Relaxed structures from a DFT study of Zn on Ga's site at the As core of the 30° Shockley partial in GaAs (F-43m)

They can include metastable forms and reference structures, such as a clean host or a free molecule. Learned potentials proposed many of the starting structures, and made any amorphous part.

The defect in the dipole's cell (As288Ga287Zn, charge -3), relaxed in r2SCAN:
576
Lattice="21.4436 -19.6645 0.9696 20.3312 19.6645 -0.8532 0 0 16.0337" pbc="T T T"
As 12.491 9.4 -0.357
Ga 28.729 10.241 -0.283
As 17.194 6.129 -0.184
As 24.154 6.127 -0.151
Ga 19.511 6.941 -0.15
Ga 26.459 6.947 -0.204
As 19.488 9.394 -0.161
As 26.431 9.395 -0.206
Ga 14.823 10.21 -0.231
Ga 21.805 10.211 -0.154
As 14.85 12.673 -0.203
Ga 17.253 3.675 -0.12
Ga 24.217 3.676 -0.098
As 21.808 12.662 -0.117
Ga 17.182 13.485 -0.129
Ga 24.121 13.487 -0.141
As 24.143 15.931 -0.063
Ga 15.214 0.402 0.032
As 17.242 15.941 -0.043
Ga 19.574 16.775 -0.013
As 12.978 -0.464 0.111
Ga 26.857 -2.857 0.238
Ga 12.984 -2.923 0.266
As 29.293 -6.936 0.406
As 31.639 -3.583 0.396
Ga 10.738 -6.298 0.451
Ga 31.621 -6.066 0.497
As 10.757 -3.9 0.466
As 8.397 -6.997 0.604
Ga 6.111 -2.876 0.734
Ga 33.997 -2.805 0.863
As 6.173 -0.445 0.956
Ga 3.942 0.404 0.98
As 41.186 -0.426 1.105
Ga 38.912 0.412 1.164
As 4.244 2.861 1.233
As 34.157 -0.362 1.281
Ga 6.628 3.643 1.363
As 6.645 6.122 1.397
Ga 34.489 3.75 1.509
As 34.529 6.191 1.538
Ga 8.986 6.917 1.572
Ga 11.326 10.252 1.62
As 11.424 2.78 1.704
As 32.188 2.999 1.677
As 13.687 6.121 1.724
Ga 29.909 7.003 1.672
As 29.897 9.437 1.694
As 9.564 -0.604 1.789
Ga 13.727 3.654 1.8
As 27.622 6.138 1.792
Ga 16.009 6.939 1.806
As 15.998 9.399 1.786
As 22.967 9.396 1.845
Ga 18.322 10.212 1.84
Ga 25.277 10.22 1.807
As 25.277 12.666 1.842
As 18.439 2.857 1.906
As 25.38 2.859 1.911
Ga 20.744 3.674 1.918
Ga 27.677 3.684 1.852
As 20.683 6.127 1.862
Ga 22.993 6.945 1.854
As 18.337 12.668 1.877
Ga 20.658 13.49 1.898
As 23.219 -0.419 2.05
As 30.038 -0.405 1.956
Ga 18.6 0.406 2.049
Ga 25.516 0.405 2.011
As 20.703 15.942 1.981
Ga 23.022 16.782 1.966
As 16.325 -0.422 2.072
Ga 11.767 0.337 2.059
As 18.726 -16.788 2.214
Ga 21.046 -15.963 2.189
As 21.045 -3.686 2.189
Ga 16.418 -2.875 2.197
Ga 23.354 -2.871 2.193
As 21.11 -13.505 2.259
Ga 16.503 -12.669 2.314
Ga 23.437 -12.692 2.278
As 16.506 -10.22 2.334
As 23.453 -10.232 2.298
Ga 18.815 -9.406 2.292
Ga 25.78 -9.421 2.349
As 18.792 -6.954 2.271
As 25.768 -6.96 2.313
Ga 14.168 -6.163 2.331
Ga 21.103 -6.14 2.258
As 14.136 -3.716 2.276
As 28.049 -3.678 2.287
Ga 30.369 -2.819 2.323
Ga 11.892 -9.462 2.445
Ga 28.092 -6.136 2.383
Ga 9.587 -2.979 2.413
Ga 32.165 0.658 2.378
As 30.45 -10.263 2.49
As 11.888 -7.039 2.451
As 32.79 -6.933 2.537
Ga 7.249 -6.153 2.628
As 7.26 -3.722 2.696
Ga 35.132 -6.15 2.759
As 35.185 -3.691 2.846
Ga 37.542 -2.89 2.942
Zn 7.485 0.362 2.908
As 2.791 -0.422 2.972
Ga 0.527 0.413 3.031
As 37.777 -0.436 3.155
Ga 35.499 0.367 3.25
As 7.824 2.777 3.341
As 35.614 2.856 3.464
Ga 10.157 3.574 3.634
As 10.175 6.071 3.6
Ga 33.382 6.999 3.564
Ga 31.083 3.855 3.692
As 31.052 6.268 3.682
Ga 12.49 6.932 3.701
As 12.497 9.41 3.651
Ga 28.739 10.242 3.718
As 14.938 2.85 3.841
As 28.84 2.866 3.844
As 17.193 6.128 3.825
Ga 26.465 6.958 3.802
As 19.491 9.396 3.846
As 26.436 9.405 3.8
Ga 14.825 10.222 3.778
As 14.846 12.686 3.808
As 21.915 2.855 3.934
Ga 17.247 3.672 3.889
Ga 24.215 3.676 3.91
As 24.16 6.129 3.856
Ga 19.51 6.941 3.858
Ga 21.807 10.216 3.853
As 21.816 12.667 3.889
Ga 17.179 13.491 3.886
Ga 24.131 13.499 3.86
As 24.173 15.944 3.934
Ga 15.122 0.398 4.04
Ga 22.053 0.403 4.045
Ga 28.91 0.386 3.981
As 17.231 15.946 3.979
Ga 19.563 16.777 4.003
As 12.855 -0.438 4.124
As 19.762 -0.415 4.067
As 26.626 -0.419 4.059
As 22.186 -16.788 4.184
Ga 17.579 -15.965 4.237
Ga 24.533 -15.975 4.208
As 17.576 -3.687 4.212
As 24.53 -3.692 4.222
Ga 19.874 -2.868 4.183
As 17.642 -13.505 4.302
As 24.593 -13.51 4.282
Ga 19.957 -12.687 4.272
As 19.969 -10.229 4.295
Ga 15.35 -9.405 4.349
Ga 22.287 -9.415 4.297
As 15.328 -6.96 4.335
As 22.268 -6.958 4.274
Ga 17.629 -6.138 4.276
Ga 24.587 -6.147 4.301
Ga 12.948 -2.891 4.26
Ga 26.846 -2.865 4.256
Ga 26.935 -12.71 4.362
As 13.05 -10.233 4.44
As 26.955 -10.237 4.366
As 29.297 -6.936 4.413
Ga 10.716 -6.19 4.439
As 10.687 -3.766 4.438
As 31.655 -3.582 4.402
Ga 29.287 -9.415 4.468
Ga 31.626 -6.068 4.504
As 8.402 -6.986 4.602
Ga 6.144 -2.83 4.748
Ga 34.036 -2.844 4.858
As 6.253 -0.399 4.89
Ga 32.25 0.654 4.862
Ga 4.003 0.393 4.976
As 41.143 -0.423 5.142
Ga 38.862 0.411 5.21
As 4.253 2.86 5.229
As 34.369 -0.43 5.28
Ga 6.642 3.63 5.307
As 6.653 6.111 5.403
Ga 34.51 3.756 5.488
As 34.537 6.195 5.546
As 32.226 2.979 5.64
Ga 8.992 6.912 5.568
Ga 11.326 10.252 5.628
As 9.423 -0.581 5.681
As 11.413 2.781 5.704
As 13.685 6.12 5.731
Ga 29.905 7.021 5.712
As 29.893 9.454 5.715
Ga 13.713 3.651 5.809
Ga 27.669 3.692 5.83
As 27.619 6.147 5.801
Ga 16.006 6.939 5.813
As 16 9.399 5.792
Ga 18.325 10.211 5.848
Ga 25.277 10.22 5.815
As 25.275 12.665 5.847
As 30.239 -0.349 5.95
As 18.434 2.858 5.916
As 25.374 2.86 5.921
Ga 20.741 3.673 5.928
As 20.682 6.126 5.87
Ga 22.993 6.944 5.86
As 22.966 9.396 5.853
As 18.343 12.666 5.883
Ga 20.665 13.49 5.902
Ga 18.577 0.406 6.05
Ga 25.479 0.406 6.048
As 20.716 15.942 5.983
Ga 23.038 16.782 5.959
As 16.29 -0.416 6.067
As 23.192 -0.421 6.076
Ga 11.59 0.324 6.103
As 18.716 -16.789 6.227
Ga 21.039 -15.964 6.198
As 21.039 -3.687 6.204
Ga 16.395 -2.867 6.203
Ga 23.347 -2.872 6.206
As 21.108 -13.505 6.269
Ga 16.508 -12.663 6.321
Ga 23.436 -12.689 6.284
As 16.506 -10.215 6.346
As 23.456 -10.228 6.305
Ga 18.815 -9.404 6.304
As 18.789 -6.952 6.285
As 25.777 -6.952 6.32
Ga 14.155 -6.14 6.338
Ga 21.099 -6.14 6.27
As 14.108 -3.694 6.276
As 28.073 -3.659 6.291
Ga 30.398 -2.783 6.321
Ga 11.879 -9.42 6.45
Ga 25.784 -9.415 6.355
As 11.863 -6.987 6.44
Ga 28.105 -6.123 6.389
As 30.452 -10.267 6.497
As 32.787 -6.933 6.549
Ga 9.542 -2.854 6.455
Ga 7.248 -6.159 6.628
As 7.259 -3.733 6.7
Ga 35.127 -6.148 6.78
As 35.171 -3.688 6.883
Ga 7.548 0.307 6.947
Ga 37.524 -2.878 6.964
As 2.817 -0.421 6.957
Ga 0.554 0.416 7.028
As 37.697 -0.418 7.21
Ga 35.407 0.444 7.339
As 7.798 2.783 7.338
As 35.599 2.902 7.484
Ga 10.16 3.564 7.634
As 10.164 6.063 7.608
Ga 33.375 7.002 7.569
Ga 31.084 3.737 7.677
As 31.071 6.188 7.678
Ga 12.485 6.925 7.707
As 12.494 9.405 7.659
Ga 28.731 10.26 7.728
As 14.931 2.85 7.848
As 28.812 2.89 7.841
As 17.191 6.129 7.833
Ga 26.46 6.954 7.813
As 26.434 9.404 7.808
Ga 14.826 10.214 7.785
As 14.854 12.676 7.814
Ga 28.996 0.445 7.913
As 21.912 2.855 7.945
Ga 17.24 3.672 7.898
Ga 24.215 3.678 7.92
As 24.154 6.13 7.866
Ga 19.509 6.942 7.867
As 19.491 9.397 7.855
Ga 21.808 10.217 7.862
As 21.817 12.67 7.897
Ga 17.186 13.487 7.889
Ga 24.132 13.499 7.866
As 24.169 15.948 7.943
As 26.698 -0.408 8.033
Ga 15.097 0.396 8.047
As 17.248 15.942 7.977
Ga 19.582 16.775 8.005
As 12.827 -0.426 8.127
As 19.725 -0.415 8.081
Ga 22.021 0.401 8.062
As 22.195 -16.786 8.186
Ga 24.541 -15.968 8.196
As 17.556 -3.683 8.221
As 24.541 -3.686 8.227
Ga 19.858 -2.867 8.192
Ga 17.581 -15.96 8.252
As 17.643 -13.502 8.312
As 24.596 -13.506 8.286
Ga 19.958 -12.686 8.281
As 19.974 -10.228 8.303
Ga 22.292 -9.414 8.305
As 15.311 -6.952 8.342
As 22.275 -6.957 8.28
Ga 17.616 -6.134 8.285
Ga 24.594 -6.142 8.306
Ga 12.93 -2.873 8.274
Ga 26.858 -2.857 8.255
Ga 26.937 -12.708 8.358
As 13.033 -10.217 8.445
As 26.956 -10.237 8.372
Ga 15.34 -9.4 8.357
As 29.294 -6.938 8.422
Ga 10.706 -6.16 8.449
As 10.666 -3.738 8.448
As 31.64 -3.584 8.414
Ga 29.288 -9.417 8.473
Ga 31.621 -6.068 8.514
As 8.397 -6.975 8.61
Ga 6.149 -2.866 8.74
Ga 33.996 -2.806 8.881
As 6.262 -0.412 8.932
Ga 3.996 0.405 8.964
As 41.195 -0.427 9.141
Ga 38.918 0.411 9.193
As 4.24 2.866 9.232
As 34.155 -0.364 9.3
Ga 6.617 3.642 9.312
As 6.648 6.119 9.405
Ga 34.49 3.75 9.525
As 34.53 6.191 9.551
Ga 8.99 6.913 9.575
Ga 11.326 10.249 9.636
As 11.409 2.786 9.715
As 32.188 3 9.693
As 13.683 6.12 9.74
Ga 29.911 7.013 9.687
As 29.893 9.45 9.707
As 9.429 -0.563 9.805
Ga 13.712 3.653 9.816
As 27.624 6.144 9.807
Ga 16.006 6.938 9.822
As 15.999 9.399 9.803
Ga 25.275 10.217 9.823
As 18.425 2.855 9.924
As 25.382 2.86 9.927
Ga 20.735 3.67 9.936
Ga 27.678 3.689 9.867
As 20.678 6.124 9.879
Ga 22.989 6.942 9.871
As 22.964 9.394 9.862
Ga 18.324 10.214 9.857
As 18.343 12.671 9.894
As 25.271 12.663 9.856
Ga 20.667 13.493 9.912
As 30.038 -0.406 9.971
Ga 25.517 0.407 10.025
As 20.72 15.947 9.998
Ga 23.047 16.782 9.975
As 16.241 -0.413 10.095
As 23.22 -0.419 10.062
Ga 11.601 0.337 10.125
Ga 18.541 0.402 10.069
As 18.73 -16.789 10.232
Ga 21.05 -15.964 10.202
As 21.043 -3.687 10.203
Ga 16.38 -2.864 10.217
Ga 23.353 -2.871 10.208
As 21.113 -13.506 10.276
Ga 16.504 -12.667 10.329
Ga 23.438 -12.692 10.291
As 16.506 -10.218 10.347
As 23.455 -10.232 10.314
Ga 18.816 -9.406 10.307
As 18.792 -6.954 10.285
As 25.77 -6.961 10.329
Ga 21.102 -6.14 10.274
As 14.087 -3.686 10.291
As 28.05 -3.679 10.303
Ga 30.37 -2.82 10.339
Ga 25.782 -9.421 10.361
Ga 14.143 -6.133 10.351
Ga 28.094 -6.137 10.399
Ga 32.164 0.659 10.394
As 30.451 -10.266 10.506
Ga 11.87 -9.395 10.461
As 11.841 -6.95 10.466
Ga 9.529 -2.854 10.475
As 32.791 -6.935 10.555
Ga 7.244 -6.172 10.638
As 7.258 -3.745 10.707
Ga 35.132 -6.151 10.777
As 35.186 -3.692 10.864
Ga 37.544 -2.892 10.959
As 2.86 -0.418 10.982
Ga 7.56 0.371 10.967
Ga 0.573 0.411 11.052
As 37.773 -0.438 11.175
Ga 35.497 0.366 11.268
As 7.78 2.825 11.348
As 35.616 2.855 11.478
Ga 10.152 3.573 11.636
As 10.162 6.068 11.621
Ga 33.379 7.006 11.568
Ga 31.083 3.857 11.707
As 31.051 6.27 11.695
Ga 12.486 6.922 11.718
As 12.493 9.403 11.669
Ga 28.741 10.237 11.736
As 17.186 6.122 11.843
Ga 26.465 6.958 11.818
As 26.435 9.405 11.816
Ga 14.823 10.218 11.795
As 14.846 12.683 11.825
As 14.92 2.844 11.86
As 21.915 2.854 11.948
As 28.841 2.867 11.859
Ga 17.238 3.664 11.909
Ga 24.215 3.675 11.925
As 24.159 6.128 11.872
Ga 19.505 6.937 11.876
As 19.489 9.393 11.863
Ga 21.807 10.214 11.871
As 21.818 12.668 11.907
Ga 17.18 13.489 11.901
Ga 24.136 13.494 11.879
Ga 28.91 0.386 11.995
As 17.235 15.945 11.995
As 24.176 15.946 11.96
Ga 19.569 16.776 12.016
As 19.757 -0.418 12.063
As 26.627 -0.42 12.072
Ga 15.047 0.392 12.095
Ga 22.05 0.402 12.051
As 22.195 -16.788 12.199
Ga 24.537 -15.972 12.212
As 17.57 -3.688 12.216
As 24.532 -3.693 12.236
Ga 19.869 -2.869 12.193
As 12.743 -0.437 12.197
Ga 17.581 -15.966 12.253
As 17.644 -13.506 12.316
As 24.595 -13.509 12.297
Ga 19.959 -12.688 12.287
As 19.971 -10.231 12.309
Ga 22.289 -9.417 12.313
As 15.324 -6.958 12.337
As 22.27 -6.96 12.288
Ga 17.626 -6.139 12.286
Ga 24.589 -6.148 12.316
Ga 12.926 -2.88 12.307
Ga 26.847 -2.865 12.27
Ga 26.934 -12.705 12.366
As 13.045 -10.223 12.433
As 26.955 -10.235 12.38
Ga 15.349 -9.403 12.358
As 29.297 -6.937 12.43
As 31.654 -3.583 12.418
Ga 29.288 -9.416 12.483
Ga 10.681 -6.129 12.492
Ga 31.626 -6.069 12.52
As 10.632 -3.675 12.508
As 8.392 -6.99 12.622
Ga 6.169 -2.9 12.755
Ga 34.034 -2.845 12.874
As 6.346 -0.441 12.931
Ga 32.246 0.655 12.877
Ga 4.056 0.405 12.995
As 41.155 -0.424 13.147
Ga 38.87 0.412 13.221
As 4.249 2.868 13.247
As 34.364 -0.43 13.296
Ga 6.61 3.668 13.339
As 6.646 6.135 13.417
Ga 34.51 3.756 13.498
As 34.537 6.194 13.549
Ga 8.99 6.917 13.591
Ga 11.325 10.251 13.646
As 11.377 2.771 13.737
As 32.225 2.98 13.655
Ga 29.905 7.015 13.728
As 29.893 9.447 13.732
Ga 13.707 3.632 13.831
Ga 27.669 3.69 13.845
As 13.672 6.104 13.753
As 27.618 6.144 13.817
Ga 15.999 6.928 13.831
As 15.994 9.391 13.809
Ga 25.273 10.209 13.834
As 18.438 2.855 13.929
As 25.375 2.859 13.936
Ga 20.744 3.671 13.943
As 20.681 6.124 13.886
Ga 22.992 6.94 13.876
As 22.963 9.391 13.87
Ga 18.321 10.206 13.864
As 18.341 12.662 13.899
As 25.264 12.653 13.872
Ga 20.663 13.487 13.92
As 30.236 -0.348 13.966
As 20.713 15.941 14
Ga 23.035 16.78 13.984
As 16.317 -0.425 14.062
As 23.195 -0.423 14.082
Ga 18.597 0.404 14.051
Ga 25.481 0.405 14.06
As 18.72 -16.788 14.243
Ga 21.045 -15.965 14.216
As 21.041 -3.689 14.212
Ga 16.409 -2.877 14.215
Ga 23.349 -2.874 14.218
As 21.11 -13.506 14.285
Ga 16.509 -12.666 14.332
Ga 23.437 -12.691 14.302
As 23.456 -10.23 14.322
Ga 18.817 -9.406 14.316
As 18.791 -6.955 14.293
As 25.777 -6.953 14.336
Ga 14.165 -6.161 14.35
Ga 21.101 -6.142 14.283
As 14.124 -3.715 14.283
As 28.073 -3.659 14.307
Ga 30.397 -2.782 14.337
Ga 11.613 0.351 14.262
As 16.508 -10.218 14.354
Ga 11.883 -9.442 14.45
Ga 25.784 -9.416 14.372
As 11.872 -7.011 14.437
Ga 28.104 -6.123 14.405
As 30.45 -10.264 14.516
As 32.787 -6.934 14.566
Ga 9.538 -3.004 14.629
Ga 7.24 -6.199 14.654
As 7.232 -3.772 14.744
Ga 35.127 -6.149 14.796
As 35.17 -3.688 14.898
Ga 37.523 -2.878 14.977
As 2.837 -0.421 14.963
Ga 0.565 0.415 15.028
Ga 7.328 0.386 15.044
As 37.694 -0.417 15.217
As 9.529 -0.627 15.283
Ga 35.404 0.447 15.35
As 7.756 2.823 15.363
As 35.597 2.906 15.497
As 10.154 6.063 15.634
Ga 33.379 6.985 15.577
Ga 10.149 3.566 15.675
Ga 31.083 3.733 15.693
As 31.071 6.182 15.694
Ga 12.48 6.919 15.73
Ga 28.994 0.443 15.93
As 14.946 2.846 15.867
As 28.811 2.888 15.858
As 26.694 -0.408 16.05
As 21.916 2.853 15.96
As 19.747 -0.418 16.084
Ga 22.037 0.4 16.072
As 22.197 -16.788 16.207
Ga 24.541 -15.973 16.235
As 17.574 -3.692 16.229
As 24.539 -3.686 16.243
Ga 19.872 -2.87 16.204
Ga 17.581 -15.959 16.267
As 17.641 -13.5 16.327
As 24.595 -13.51 16.305
Ga 19.957 -12.686 16.297
As 19.972 -10.228 16.318
Ga 22.291 -9.414 16.322
As 22.273 -6.957 16.296
Ga 17.627 -6.143 16.297
Ga 24.593 -6.143 16.323
Ga 26.933 -12.705 16.387
As 13.041 -10.24 16.445
As 26.954 -10.234 16.391
Ga 15.346 -9.416 16.369
As 15.325 -6.969 16.351
Ga 29.286 -9.414 16.493
